Relaxed surfaces of MgAuSn (F-43m)

Miller indices refer to the conventional cell with roughly a = 6.4 Å. A slab's termination, or an adsorbate's site, needn't be the most stable one. Unless it was free, the lattice is the bulk crystal's, which may come from another functional.

A (110) slab (4 Au, 4 Mg and 4 Sn atoms), relaxed in RPBE:
12
Lattice="4.6524 0 0 0 6.5795 0 0 0 21.2986" pbc="T T F"
Sn 0 3.356 6.941
Au 2.326 1.741 7.256
Mg 0 0.132 7.376
Mg 2.326 3.225 9.54
Au 0 4.797 9.46
Sn 2.326 6.487 9.477
Au 2.326 1.507 11.838
Sn 0 3.197 11.822
Mg 0 6.515 11.758
Mg 2.326 3.422 13.923
Au 0 5.031 14.042
Sn 2.326 0.066 14.357

A (110) slab with H added as an adsorbate (8 Au, 1 H, 8 Mg and 8 Sn atoms), relaxed in RPBE with the first 12 atoms held:
25
Lattice="4.6524 6.5795 0 -4.6524 6.5795 0 0 0 21.2986" pbc="T T F"
Sn 0 3.356 5.691
Sn 0 9.935 5.691
Au -2.326 8.321 6.006
Au 2.326 8.321 6.006
Mg 0 0.132 6.126
Mg 0 6.712 6.126
Au 0 4.797 8.21
Sn -2.326 6.487 8.227
Sn 2.326 6.487 8.227
Au 0 11.377 8.21
Mg -2.326 9.805 8.29
Mg 2.326 9.805 8.29
Mg 0.014 6.53 10.512
Au -2.326 8.108 10.531
Mg -0.014 13.109 10.512
Sn 0.011 3.207 10.603
Au 2.326 8.09 10.582
Sn -0.011 9.786 10.603
Mg -2.326 3.302 12.764
Mg 2.326 3.327 12.784
Au 0.022 5.004 12.814
Au -0.022 11.584 12.814
Sn -2.326 6.586 12.947
Sn 2.326 6.632 13.096
H -2.326 8.191 13.978

A (110) slab with H added as an adsorbate (8 Au, 1 H, 8 Mg and 8 Sn atoms), relaxed in RPBE with the first 12 atoms held:
25
Lattice="4.6524 6.5795 0 -4.6524 6.5795 0 0 0 21.2986" pbc="T T F"
Sn 0 3.356 5.691
Sn 0 9.935 5.691
Au -2.326 8.321 6.006
Au 2.326 8.321 6.006
Mg 0 0.132 6.126
Mg 0 6.712 6.126
Au 0 4.797 8.21
Sn -2.326 6.487 8.227
Sn 2.326 6.487 8.227
Au 0 11.377 8.21
Mg -2.326 9.805 8.29
Mg 2.326 9.805 8.29
Sn -0.02 3.193 10.522
Mg -0.001 13.103 10.504
Mg -0.003 6.422 10.642
Au -2.329 8.084 10.602
Au 2.314 8.079 10.575
Sn -0.016 9.749 10.562
Mg 2.299 3.334 12.738
Mg 2.284 9.901 12.712
Au -0.044 11.591 12.767
Au -0.05 4.844 12.979
Sn -2.273 6.533 13.054
Sn 2.29 6.626 13.057
H 0.696 3.583 13.94

A (110) slab with H added as an adsorbate (8 Au, 1 H, 8 Mg and 8 Sn atoms), relaxed in RPBE with the first 12 atoms held:
25
Lattice="4.6524 6.5795 0 -4.6524 6.5795 0 0 0 21.2986" pbc="T T F"
Sn 0 3.356 5.691
Sn 0 9.935 5.691
Au -2.326 8.321 6.006
Au 2.326 8.321 6.006
Mg 0 0.132 6.126
Mg 0 6.712 6.126
Au 0 4.797 8.21
Sn -2.326 6.487 8.227
Sn 2.326 6.487 8.227
Au 0 11.377 8.21
Mg -2.326 9.805 8.29
Mg 2.326 9.805 8.29
Sn 0 3.182 10.486
Mg 0 13.081 10.529
Mg 0 6.429 10.639
Au -2.329 8.077 10.593
Au 2.329 8.077 10.593
Sn 0 9.734 10.567
Mg -2.272 3.289 12.758
Mg 2.272 3.289 12.758
Au 0 11.544 12.783
Au 0 4.834 12.941
Sn -2.278 6.549 13.052
Sn 2.278 6.549 13.052
H 0 3.354 13.818
